Relaxed structures: amorphous Hf59Si22Al19 oxide

A learned potential made each cell by melting and quenching, and DFT then relaxed it at 0 K.

A cell of the glass, with its volume free (Al6Hf20O65Si8), relaxed in r2SCAN+rVV10:
99
Lattice="10.5911 0 0 0 10.5911 0 0 0 10.5911" pbc="T T T"
Hf 3.551 0.566 0.08
O 9.717 8.169 0.213
O 6.032 8.654 0.226
O 2.676 9.318 0.515
Al 0.904 8.96 0.552
O 8.066 10.512 0.577
Hf 10.088 6.188 0.653
Si 7.398 3.965 0.918
Hf 1.871 3.474 1.206
O 4.105 7.067 1.303
O 3.306 2.135 1.485
O 6.078 4.648 1.466
O 1.071 7.34 1.462
Hf 6.274 10.226 1.517
O 0.295 4.683 1.744
O 3.095 4.876 1.675
O 0.047 10.002 1.806
O 4.399 0.047 1.886
O 8.504 3.339 1.861
Al 4.719 5.553 1.982
O 8.646 6.649 1.959
Hf 8.896 8.559 2.172
O 0.585 2.127 2.305
O 6.476 1.454 2.615
Si 10.584 0.69 2.825
Hf 2.462 6.838 2.823
O 7.115 9.173 3.021
O 9.008 1.019 3.115
Hf 9.877 3.754 3.282
Hf 4.356 1.637 3.356
O 3.065 8.647 3.444
O 4.394 6.084 3.63
Si 7.645 1.69 3.727
O 9.544 8.026 3.944
O 1.857 5.111 3.982
O 0.573 0.129 4.227
O 2.699 1.899 4.304
O 7.976 3.205 4.265
O 5.299 2.992 4.498
O 9.719 5.291 4.479
O 4.754 10.471 4.509
O 1.275 7.367 4.653
Si 3.62 9.297 4.796
O 0.033 2.788 4.955
O 7.176 0.916 5.075
Al 8.809 6.708 5.117
Hf 6.619 9.412 5.138
Si 1.569 5.917 5.343
Al 4.406 6.395 5.324
O 7.177 7.451 5.498
O 4.682 8.197 5.484
Hf 0.141 8.939 5.478
O 8.71 9.698 5.517
Hf 1.4 1.471 5.681
O 2.417 9.853 5.768
Hf 6.546 3.533 5.916
O 8.032 5.169 6.199
O 5.471 5.332 6.198
O 2.92 6.174 6.252
Hf 9.695 3.936 6.434
O 9.665 7.455 6.488
O 0.725 5.27 6.587
O 8.276 2.508 6.74
O 0.125 0.125 6.835
Hf 8.496 0.473 6.926
O 2.958 1.318 7.136
O 6.552 10.009 7.059
Hf 6.671 6.532 7.299
O 1.169 8.292 7.275
O 5.485 2.437 7.402
O 0.595 2.594 7.496
O 3.17 3.906 7.61
Si 3.857 2.497 7.81
Hf 2.015 10.019 7.972
Hf 2.019 5.382 8.265
O 9.483 4.264 8.414
O 6.745 4.716 8.429
O 8.666 9.429 8.418
O 5.71 7.819 8.479
Hf 10.092 7.952 8.481
O 8.317 6.674 8.633
O 7.524 1.045 8.76
O 3.736 9.723 8.922
Si 8.234 5.062 8.95
Si 0.734 2.338 9.107
Hf 6.765 9.55 9.051
Al 6.009 2.002 9.176
O 3.258 6.531 9.172
O 4.203 2.263 9.407
O 0.402 6.282 9.357
O 0.763 9.333 9.413
O 1.802 1.129 9.496
O 1.46 3.703 9.792
O 9.992 1.961 9.924
Hf 4.141 7.992 10.128
O 5.613 0.47 10.171
Al 8.427 1.393 10.277
O 7.097 2.717 10.464
O 8.322 5.006 10.587

A cell of the glass, with its volume free (Al6Hf20O65Si8), relaxed in r2SCAN+rVV10:
99
Lattice="10.88 0 0 0 10.88 0 0 0 10.88" pbc="T T T"
O 1.213 8.841 0.207
O 5.214 3.051 0.298
O 1.873 6.426 0.438
O 4.013 8.514 0.66
O 10.656 3.709 0.892
O 8.245 1.625 1.046
O 7.761 9.858 1.215
Hf 2.623 4.727 1.302
Hf 6.138 4.686 1.261
Hf 8.323 7.89 1.344
Hf 4.348 1.304 1.37
O 9.793 6.39 1.545
O 4.372 5.443 1.604
O 0.698 0.396 1.804
O 6.848 6.561 1.808
Hf 0.654 7.511 1.794
O 2.964 2.742 2.017
O 10.01 8.873 2.03
Hf 9.473 10.856 2.041
Al 10.316 4.829 2.156
Si 3.777 8.839 2.186
O 5.927 1.696 2.436
Si 7.469 2.055 2.396
O 3.974 10.455 2.428
O 7.517 3.709 2.591
O 1.135 5.359 2.606
O 2.29 8.306 2.755
Al 6.058 7.064 3.305
O 4.712 8.146 3.309
O 8.335 1.169 3.423
Al 1.05 0.432 3.581
O 7.421 8.193 3.608
Si 2.741 2.649 3.672
O 9.869 4.652 3.823
O 1.267 2.122 3.951
O 5.839 5.492 4.049
O 10.339 10.813 3.967
O 3.915 1.664 4.084
O 0.209 7.298 4.076
O 2.899 4.167 4.213
O 6.23 10.49 4.285
O 2.225 10.322 4.401
Hf 7.87 4.556 4.576
Hf 4.292 10.669 4.718
Hf 0.917 5.19 4.783
Si 7.097 9.27 4.822
Hf 2 8.288 4.913
O 8.261 6.323 5.334
O 2.529 6.364 5.291
Hf 9.064 0.877 5.402
O 8.649 2.879 5.409
O 8.604 9.568 5.383
Hf 4.495 4.78 5.539
Hf 9.638 7.718 5.53
O 6.34 3.843 5.824
O 3.676 8.897 5.918
O 6.286 8.584 6.029
O 0.524 8.767 6.172
O 0.516 3.864 6.26
O 4.558 0.669 6.437
O 10.642 6.13 6.388
O 7.572 0.941 6.669
O 3.768 3.277 6.667
O 10.469 0.971 6.818
O 4.92 6.171 6.879
Si 3.711 1.778 7.225
Hf 7.48 2.813 7.224
O 2.186 1.23 7.321
Si 10.434 4.735 7.256
Hf 4.893 8.155 7.304
O 8.904 4.245 7.563
O 9.516 8.161 7.815
Si 0.741 0.839 7.884
Al 0.407 8.606 7.911
O 6.926 7.364 8.279
O 5.894 3.703 8.364
O 1.698 7.661 8.498
O 0.752 10.223 8.598
O 0.192 4.919 8.729
O 4.353 1.558 8.753
Hf 5.967 5.651 8.786
Si 8.197 8.26 8.815
O 4.128 9.305 8.847
O 7.663 9.778 8.93
O 7.366 1.881 9.223
O 0.553 1.667 9.313
O 4.369 6.586 9.36
Al 5.709 2.432 9.604
Al 4.234 10.842 9.636
Hf 0.574 3.543 10.016
Hf 2.857 7.691 10.056
O 8.595 7.745 10.293
Hf 7.758 0.242 10.364
O 2.41 3.84 10.442
O 6.875 5.175 10.447
O 5.596 0.485 10.68
Hf 0.933 10.755 10.745
O 2.952 0.428 10.774
O 9.791 10.866 10.793

A cell of the glass, with its volume free (Al6Hf20O65Si8), relaxed in r2SCAN+rVV10:
99
Lattice="10.7578 0 0 0 10.7578 0 0 0 10.7578" pbc="T T T"
Hf 8.521 5.153 0.222
O 7.956 9.002 0.35
O 7.942 3.143 0.794
O 10.622 8.162 0.817
O 4.258 4.255 0.947
O 5.55 8.941 1.008
O 4.668 1.352 1.179
Hf 1.265 9.695 1.449
O 7.431 6.51 1.486
O 4.446 6.717 1.579
O 10.363 0.151 1.669
O 7.709 0.808 1.724
Hf 0.685 6.402 1.797
O 2.159 7.956 1.938
O 9.657 5.22 1.959
Si 3.839 5.3 2.105
Hf 7.165 9.703 2.086
Si 7.629 2.34 2.202
O 2.222 5.272 2.296
O 3.116 10.295 2.279
Hf 4.236 8.482 2.538
Si 4.289 0.718 2.586
O 6.296 2.812 2.948
O 8.69 8.56 2.86
O 5.497 10.482 3.106
O 8.87 2.708 3.174
Al 7.724 6.96 3.195
Si 10.361 0.28 3.266
Al 9.221 4.385 3.413
O 6.258 8.017 3.364
O 4.596 5.128 3.577
O 0.533 9.677 3.57
O 0.517 1.534 3.706
O 10.652 6.829 3.693
O 3.72 1.677 3.75
O 7.644 5.179 3.819
Al 6.097 4.213 3.917
O 0.108 4.134 4.189
O 9.095 0.03 4.297
O 4.287 8.634 4.616
Hf 9.806 8.591 4.624
Si 0.267 2.634 4.841
O 2.657 6.701 4.75
O 8.103 7.564 5.027
Al 2.991 1.469 5.275
Hf 0.804 5.839 5.276
Hf 6.254 8.411 5.407
O 5.416 3.935 5.51
O 9.689 2.412 5.744
O 1.578 2.447 5.773
Hf 4.065 5.57 5.822
O 2.662 10.587 5.789
O 0.641 7.84 5.913
Hf 2.723 8.458 5.871
O 2.258 4.717 6.25
Hf 8.679 0.605 6.372
O 10.044 5.318 6.408
O 5.695 6.847 6.472
O 9.847 9.708 6.516
O 7.246 9.787 6.461
O 3.808 1.916 6.873
O 6.758 1.289 6.995
O 3.382 7.074 7.147
O 7.465 4.064 7.224
O 4.578 9.335 7.223
Hf 5.838 3.053 7.292
Hf 9.365 3.758 7.444
O 4.309 4.466 7.712
Hf 3.119 0.058 7.792
Hf 2.426 3.385 7.775
Hf 0.134 8.512 7.863
O 1.931 9.214 7.858
O 9.253 1.664 8.032
Al 4.894 7.658 7.979
O 1.535 1.314 8.242
Hf 6.337 10.388 8.322
O 0.556 4.024 8.378
O 0.606 6.72 8.516
O 6.416 8.434 8.797
O 4.605 0.38 9.161
O 2.548 4.967 9.347
Si 0.975 5.362 9.297
O 5.399 2.948 9.384
O 8.937 3.853 9.44
O 9.904 9.315 9.372
O 7.462 0.519 9.612
O 4.651 6.893 9.555
Si 1.45 1.371 9.908
Hf 4.642 4.872 9.853
O 2.786 2.355 9.994
O 8.734 6.957 9.987
Hf 8.848 1.887 10.057
O 6.582 5.385 10.189
Al 4.458 1.767 10.311
O 0.04 1.893 10.424
Si 9.339 8.371 10.549
O 1.819 10.661 10.507
Hf 6.419 7.429 10.631
O 0.267 5.459 10.739
